Relaxed surfaces of TiCoB3 (Cmcm)

Miller indices refer to the conventional cell with roughly a = 3.1 Å, b = 17.5 Å, c = 3.0 Å. A slab's termination, or an adsorbate's site, needn't be the most stable one. Unless it was free, the lattice is the bulk crystal's, which may come from another functional.

A (001) slab (18 B, 6 Co and 6 Ti atoms), relaxed in r2SCAN:
30
Lattice="3.1191 0 0 1.5596 8.7118 0 0 0 22.21" pbc="T T F"
B 1.56 0.412 7.344
B 1.56 2.15 7.335
Ti 1.56 7.382 7.336
Co 3.119 3.557 7.639
B 3.119 5.52 7.55
Ti 3.119 1.265 8.801
B 1.56 3.131 8.819
Co 1.56 5.169 8.848
B 3.119 8.26 8.827
B 3.119 6.539 8.904
B 1.56 0.432 10.35
B 1.56 2.19 10.319
Co 3.119 3.553 10.355
B 3.119 5.578 10.392
Ti 1.56 7.396 10.367
Ti 3.119 1.316 11.843
B 1.56 3.134 11.818
Co 1.56 5.158 11.855
B 3.119 6.522 11.891
B 3.119 8.28 11.86
B 1.56 2.173 13.306
B 1.56 0.452 13.383
Co 3.119 3.543 13.362
B 3.119 5.581 13.391
Ti 1.56 7.447 13.409
Co 1.56 5.155 14.571
B 1.56 3.192 14.66
Ti 3.119 1.33 14.874
B 3.119 6.562 14.875
B 3.119 8.3 14.866

A (001) slab with H2O added as an adsorbate (36 B, 12 Co, 2 H, 1 O and 12 Ti atoms), relaxed in r2SCAN with the first 30 atoms held:
63
Lattice="6.2382 0 0 1.5596 8.7118 0 0 0 22.21" pbc="T T F"
B 1.56 0.412 6.094
B 4.679 0.412 6.094
B 1.56 2.15 6.085
B 4.679 2.15 6.085
Ti 1.56 7.382 6.086
Ti 4.679 7.382 6.086
B 3.119 5.52 6.3
B 6.238 5.52 6.3
Co 3.119 3.557 6.389
Co 6.238 3.557 6.389
Ti 3.119 1.265 7.551
Ti 6.238 1.265 7.551
B 1.56 3.131 7.569
B 4.679 3.131 7.569
Co 1.56 5.169 7.598
Co 4.679 5.169 7.598
B 3.119 8.26 7.577
B 6.238 8.26 7.577
B 3.119 6.539 7.654
B 6.238 6.539 7.654
B 1.56 0.432 9.1
B 4.679 0.432 9.1
B 1.56 2.19 9.069
B 4.679 2.19 9.069
Co 3.119 3.553 9.105
Co 6.238 3.553 9.105
B 3.119 5.578 9.142
B 6.238 5.578 9.142
Ti 1.56 7.396 9.117
Ti 4.679 7.396 9.117
Ti 3.119 1.316 10.596
Ti 6.239 1.312 10.591
B 1.563 3.133 10.567
B 4.676 3.134 10.567
Co 1.56 5.158 10.606
Co 4.679 5.158 10.607
B 3.121 6.521 10.641
B 6.238 6.524 10.639
B 3.121 8.28 10.611
B 6.237 8.281 10.61
B 1.561 0.451 12.135
B 4.678 0.452 12.134
B 1.564 2.172 12.06
B 4.675 2.172 12.059
Co 3.119 3.54 12.126
Co 6.238 3.544 12.076
B 3.119 5.58 12.143
B 6.238 5.583 12.133
Ti 1.56 7.449 12.153
Ti 4.678 7.449 12.163
Co 1.553 5.155 13.32
Co 4.686 5.155 13.319
B 1.54 3.201 13.403
B 4.697 3.202 13.402
Ti 6.239 1.333 13.598
B 3.115 6.557 13.633
B 6.242 6.56 13.627
B 3.112 8.296 13.614
B 6.244 8.298 13.612
Ti 3.12 1.323 13.698
O 3.114 2.01 15.787
H 2.35 2.606 15.799
H 3.884 2.597 15.818

A (001) slab with NH3 added as an adsorbate (36 B, 12 Co, 3 H, 1 N and 12 Ti atoms), relaxed in r2SCAN with the first 30 atoms held:
64
Lattice="6.2382 0 0 1.5596 8.7118 0 0 0 22.21" pbc="T T F"
B 1.56 0.412 6.094
B 4.679 0.412 6.094
B 1.56 2.15 6.085
B 4.679 2.15 6.085
Ti 1.56 7.382 6.086
Ti 4.679 7.382 6.086
B 3.119 5.52 6.3
B 6.238 5.52 6.3
Co 3.119 3.557 6.389
Co 6.238 3.557 6.389
Ti 3.119 1.265 7.551
Ti 6.238 1.265 7.551
B 1.56 3.131 7.569
B 4.679 3.131 7.569
Co 1.56 5.169 7.598
Co 4.679 5.169 7.598
B 3.119 8.26 7.577
B 6.238 8.26 7.577
B 3.119 6.539 7.654
B 6.238 6.539 7.654
B 1.56 0.432 9.1
B 4.679 0.432 9.1
B 1.56 2.19 9.069
B 4.679 2.19 9.069
Co 3.119 3.553 9.105
Co 6.238 3.553 9.105
B 3.119 5.578 9.142
B 6.238 5.578 9.142
Ti 1.56 7.396 9.117
Ti 4.679 7.396 9.117
Ti 3.12 1.316 10.594
Ti 6.239 1.313 10.591
B 1.562 3.133 10.568
B 4.677 3.134 10.568
Co 1.56 5.157 10.606
Co 4.68 5.158 10.608
B 3.121 6.521 10.64
B 6.238 6.524 10.639
B 3.122 8.28 10.611
B 6.236 8.281 10.611
B 1.562 0.451 12.136
B 4.679 0.451 12.135
B 1.565 2.172 12.059
B 4.675 2.172 12.058
Co 3.119 3.54 12.126
Co 6.237 3.543 12.089
B 3.119 5.581 12.142
B 6.238 5.583 12.135
Ti 1.56 7.448 12.149
Ti 4.679 7.449 12.162
Co 1.555 5.154 13.318
Co 4.683 5.155 13.318
B 1.549 3.198 13.407
B 4.687 3.198 13.406
Ti 6.24 1.335 13.589
B 3.114 6.558 13.631
B 6.243 6.559 13.627
B 3.105 8.295 13.618
B 6.251 8.296 13.617
Ti 3.124 1.332 13.7
N 3.098 1.591 15.917
H 2.723 2.509 16.13
H 2.491 0.887 16.319
H 4.012 1.508 16.341

A (001) slab with NH3 added as an adsorbate (36 B, 12 Co, 3 H, 1 N and 12 Ti atoms), relaxed in r2SCAN with the first 30 atoms held:
64
Lattice="6.2382 0 0 1.5596 8.7118 0 0 0 22.21" pbc="T T F"
B 1.56 0.412 6.094
B 4.679 0.412 6.094
B 1.56 2.15 6.085
B 4.679 2.15 6.085
Ti 1.56 7.382 6.086
Ti 4.679 7.382 6.086
B 3.119 5.52 6.3
B 6.238 5.52 6.3
Co 3.119 3.557 6.389
Co 6.238 3.557 6.389
Ti 3.119 1.265 7.551
Ti 6.238 1.265 7.551
B 1.56 3.131 7.569
B 4.679 3.131 7.569
Co 1.56 5.169 7.598
Co 4.679 5.169 7.598
B 3.119 8.26 7.577
B 6.238 8.26 7.577
B 3.119 6.539 7.654
B 6.238 6.539 7.654
B 1.56 0.432 9.1
B 4.679 0.432 9.1
B 1.56 2.19 9.069
B 4.679 2.19 9.069
Co 3.119 3.553 9.105
Co 6.238 3.553 9.105
B 3.119 5.578 9.142
B 6.238 5.578 9.142
Ti 1.56 7.396 9.117
Ti 4.679 7.396 9.117
Ti 3.121 1.316 10.595
Ti 6.238 1.307 10.587
B 1.561 3.137 10.563
B 4.678 3.136 10.565
Co 1.548 5.161 10.59
Co 4.691 5.161 10.589
B 6.238 6.541 10.621
B 3.121 8.276 10.607
B 6.237 8.284 10.612
B 3.12 6.507 10.683
B 1.562 2.181 12.046
Co 6.238 3.518 12.041
B 4.677 0.446 12.138
B 1.561 0.459 12.114
B 4.678 2.174 12.05
Co 3.122 3.562 12.137
B 6.242 5.577 12.064
B 3.122 5.614 12.249
Ti 4.673 7.449 12.163
Ti 1.566 7.45 12.159
Co 1.471 5.128 13.264
Co 4.777 5.121 13.258
B 1.546 3.186 13.413
B 4.695 3.181 13.416
Ti 3.117 1.346 13.612
Ti 6.24 1.349 13.607
B 6.242 6.533 13.614
B 6.239 8.293 13.635
B 3.116 8.361 13.599
B 3.112 6.616 13.764
N 3.138 6.284 15.331
H 3.136 5.281 15.51
H 3.985 6.695 15.727
H 2.314 6.698 15.769
